Relaxed surfaces of Co2Ni6Cu2H5 (P-3m1)

Miller indices refer to the conventional cell with roughly a = 2.5 Å, c = 20.9 Å. A slab's termination, or an adsorbate's site, needn't be the most stable one. Unless it was free, the lattice is the bulk crystal's, which may come from another functional.

A (0001) slab (8 Co, 8 Cu, 20 H and 24 Ni atoms, net moment 0.3 μB), relaxed in PBEsol with the first 46 atoms held:
60
Lattice="2.5309 0 0 0 4.3837 0 0 0 55.9749" pbc="T T F"
H 0 1.461 11.431
H 1.265 3.653 11.431
Ni 0 0 12.513
Ni 1.265 2.192 12.513
H 1.265 0.731 13.576
H 0 2.922 13.576
Ni 0 1.461 14.693
Ni 1.265 3.653 14.693
Co 0 0 16.64
Co 1.265 2.192 16.64
Cu 1.265 0.731 18.681
Cu 0 2.922 18.681
Cu 0 1.461 20.738
Cu 1.265 3.653 20.738
Co 0 0 22.779
Co 1.265 2.192 22.779
Ni 1.265 0.731 24.726
Ni 0 2.922 24.726
H 0 1.461 25.842
H 1.265 3.653 25.842
Ni 0 0 26.906
Ni 1.265 2.192 26.906
H 1.265 0.731 27.987
H 0 2.922 27.987
Ni 0 1.461 29.081
Ni 1.265 3.653 29.081
H 0 0 30.168
H 1.265 2.192 30.168
Ni 1.265 0.731 31.255
Ni 0 2.922 31.255
H 0 1.461 32.349
H 1.265 3.653 32.349
Ni 0 0 33.43
Ni 1.265 2.192 33.43
H 1.265 0.731 34.494
H 0 2.922 34.494
Ni 0 1.461 35.61
Ni 1.265 3.653 35.61
Co 0 0 37.557
Co 1.265 2.192 37.557
Cu 1.265 0.731 39.599
Cu 0 2.922 39.599
Cu 0 1.461 41.655
Cu 1.265 3.653 41.655
Co 0 0 43.697
Co 1.265 2.192 43.697
H 1.265 0.744 7.301
Ni 0 1.456 8.166
Ni 1.265 3.671 8.204
H 1.265 2.216 9.145
H 0 4.372 9.207
Ni 0 2.923 10.333
Ni 1.265 0.733 10.363
Ni 1.265 0.734 45.648
Ni 0 2.921 45.622
H 1.265 3.669 46.82
H 0 1.435 46.891
Ni 1.265 2.198 47.832
Ni 0 4.365 47.783
H 0 2.916 48.693

A (0001) slab (4 Co, 4 Cu, 10 H and 12 Ni atoms, net moment 0.4 μB), relaxed in PBEsol with the first 23 atoms held:
30
Lattice="2.5309 0 0 -1.2655 2.1919 0 0 0 54.8587" pbc="T T F"
H 0 0 11.396
Ni 1.265 0.731 12.483
H 0 1.461 13.576
Ni 0 0 14.658
H 1.265 0.731 15.721
Ni 0 1.461 16.838
Co 0 0 18.785
Cu 1.265 0.731 20.826
Cu 0 1.461 22.883
Co 0 0 24.924
Ni 1.265 0.731 26.871
H 0 1.461 27.987
Ni 0 0 29.051
H 1.265 0.731 30.132
Ni 0 1.461 31.226
H 0 0 32.313
Ni 1.265 0.731 33.4
H 0 1.461 34.494
Ni 0 0 35.575
H 1.265 0.731 36.639
Ni 0 1.461 37.755
Co 0 0 39.702
Cu 1.265 0.731 41.744
H 0 1.461 7.268
Ni 0 0 8.11
H 1.265 0.731 9.201
Ni 0 1.461 10.314
Cu 0 1.461 43.798
Co 0 0 45.849
Ni 1.265 0.731 47.748
